Relaxed structures: In0.25Al0.75N/Al0.375Ga0.625N on GaN(0001)

Each layer is strained to the substrate's lattice, and an alloy is one quasirandom cell.

A superlattice of the two layers (Al26Ga16In6N48), relaxed in r2SCAN:
96
Lattice="6.364 0 0 -3.182 5.5114 0 0 0 30.8685" pbc="T T T"
N 1.738 0.872 0.624
N 4.647 0.871 0.645
N 0.011 3.842 0.6
N 3.189 3.68 0.724
Al -1.577 4.628 1.246
Al 3.187 1.837 1.309
In 0.017 1.854 1.271
Al 1.596 4.623 1.266
N -1.685 4.692 3.132
N 1.706 4.678 3.17
N 3.184 1.84 3.261
N 0.023 1.724 3.367
Al 3.21 3.715 3.781
Al 1.587 0.902 3.897
Al 4.797 0.925 3.858
In -0.01 3.719 3.951
N 4.911 0.989 5.732
N 3.345 3.768 5.663
N 1.485 0.839 5.833
N -0.11 3.607 6.08
Al 0.002 1.805 6.537
In 3.196 1.862 6.504
Al -1.611 4.6 6.54
In 1.658 4.604 6.575
N -0.015 1.811 8.509
N -1.633 4.588 8.477
N 3.175 1.848 8.642
N 1.598 4.586 8.698
Al 1.588 0.897 9.116
Al -0.034 3.679 9.106
Al 4.751 0.916 9.17
Al 3.187 3.671 9.202
N 1.706 0.84 10.991
N 4.636 0.86 11.029
N -0.029 3.812 11.013
N 3.18 3.662 11.099
Al 1.58 4.606 11.635
In -0.002 1.824 11.692
Al 3.166 1.816 11.68
Al -1.61 4.608 11.662
N 1.698 4.667 13.537
N 3.166 1.825 13.631
N -1.725 4.673 13.553
N -0.01 1.693 13.788
Al 3.168 3.684 14.193
Al 1.584 0.898 14.283
Al 4.755 0.895 14.268
In -0.011 3.711 14.299
N 3.174 3.666 16.121
N 1.557 0.909 16.192
N 4.789 0.909 16.182
N -0.009 3.621 16.403
Al -0.011 1.796 16.844
Ga 3.175 1.827 16.807
Ga -1.621 4.579 16.875
Ga 1.605 4.581 16.869
N -0.008 1.844 18.751
N 3.18 1.828 18.767
N -1.576 4.557 18.825
N 1.567 4.559 18.815
Ga 1.583 0.909 19.399
Ga 4.772 0.904 19.407
Al -0.001 3.648 19.382
Ga 3.175 3.656 19.436
N 1.593 0.914 21.343
N 0.036 3.681 21.3
N 4.769 0.873 21.362
N 3.147 3.68 21.385
Ga -0.002 1.834 21.961
Ga 3.183 1.825 21.987
Ga -1.581 4.582 21.96
Al 1.582 4.584 21.957
N 0.001 1.797 23.911
N -1.618 4.614 23.917
N 1.619 4.614 23.859
N 3.182 1.831 23.95
Al 1.587 0.92 24.502
Al 4.779 0.913 24.491
Ga 0.007 3.672 24.497
Al 3.177 3.679 24.467
N 1.551 0.945 26.398
N 4.818 0.942 26.39
N 0.005 3.639 26.443
N 3.181 3.689 26.351
Al 0.001 1.841 27.04
Ga 3.186 1.851 26.989
Ga -1.597 4.598 27.018
Ga 1.601 4.6 27.025
N 3.19 1.864 28.93
N 0.003 1.892 28.959
N -1.562 4.58 28.972
N 1.573 4.583 28.976
Ga 1.617 0.929 29.56
Ga 4.759 0.928 29.572
Al 0.007 3.707 29.573
Ga 3.188 3.683 29.611

A superlattice of the two layers (Al25Ga16In7N48), relaxed in r2SCAN:
96
Lattice="6.364 0 0 -3.182 5.5114 0 0 0 30.8685" pbc="T T T"
N 0.027 1.712 0.629
N -1.684 4.681 0.625
N 1.712 4.666 0.607
N 3.185 1.838 0.749
Al 4.818 0.924 1.244
Al 3.208 3.711 1.233
Al 1.572 0.909 1.299
In 0.001 3.675 1.339
N 4.942 1.012 3.112
N 3.345 3.776 3.095
N 1.478 0.859 3.228
N -0.102 3.616 3.47
Al 0.012 1.823 3.949
In 3.209 1.86 3.884
Al -1.603 4.614 3.929
In 1.658 4.627 3.961
N -0.003 1.826 5.902
N -1.617 4.604 5.859
N 3.192 1.86 6.019
N 1.613 4.603 6.079
Al 1.606 0.911 6.492
Al -0.019 3.698 6.484
Al 4.762 0.929 6.557
Al 3.2 3.683 6.577
N 1.726 0.855 8.356
N 4.65 0.874 8.414
N -0.012 3.831 8.377
N 3.193 3.674 8.472
In 0.021 1.845 9.041
Al -1.59 4.623 9.019
Al 1.591 4.617 9.009
Al 3.177 1.828 9.057
N -1.699 4.688 10.892
N 1.702 4.669 10.911
N 3.171 1.832 11.006
N 0.017 1.714 11.124
Al 3.199 3.706 11.533
Al 4.785 0.915 11.599
Al 1.581 0.894 11.651
In -0.015 3.714 11.684
N 3.331 3.757 13.416
N 4.898 0.977 13.467
N 1.48 0.828 13.574
N -0.119 3.6 13.797
In 3.189 1.849 14.248
Al -0.007 1.799 14.251
Al -1.613 4.588 14.272
In 1.641 4.596 14.315
N -0.021 1.841 16.193
N -1.594 4.557 16.205
N 3.172 1.827 16.375
N 1.548 4.557 16.427
Ga 1.555 0.891 16.884
Ga 4.776 0.912 16.948
Al -0.038 3.642 16.869
Ga 3.184 3.668 16.961
N 1.568 0.898 18.83
N 0.003 3.669 18.789
N 4.761 0.871 18.887
N 3.14 3.679 18.898
Al 1.563 4.572 19.444
Ga -0.014 1.828 19.466
Ga 3.162 1.817 19.477
Ga -1.597 4.577 19.47
N 1.605 4.6 21.345
N -0.007 1.787 21.407
N 3.167 1.821 21.438
N -1.63 4.605 21.416
Al 1.578 0.909 21.994
Al 4.765 0.9 21.97
Ga -0.004 3.663 21.984
Al 3.163 3.668 21.957
N 3.172 3.675 23.842
N 1.546 0.931 23.882
N 4.807 0.927 23.863
N -0.004 3.628 23.921
Al -0.009 1.829 24.501
Ga 3.181 1.833 24.472
Ga -1.601 4.584 24.502
Ga 1.588 4.59 24.504
N 3.19 1.84 26.413
N -0.004 1.878 26.4
N -1.557 4.567 26.456
N 1.559 4.573 26.451
Ga 1.593 0.925 27.017
Ga 4.776 0.921 27.046
Al 0.006 3.669 27.047
Ga 3.18 3.67 27.055
N 1.61 0.932 28.951
N 4.774 0.889 28.995
N 0.048 3.697 28.958
N 3.155 3.687 29.002
Ga 0.016 1.832 29.573
Ga 3.186 1.837 29.632
Ga -1.585 4.609 29.567
Al 1.607 4.603 29.587
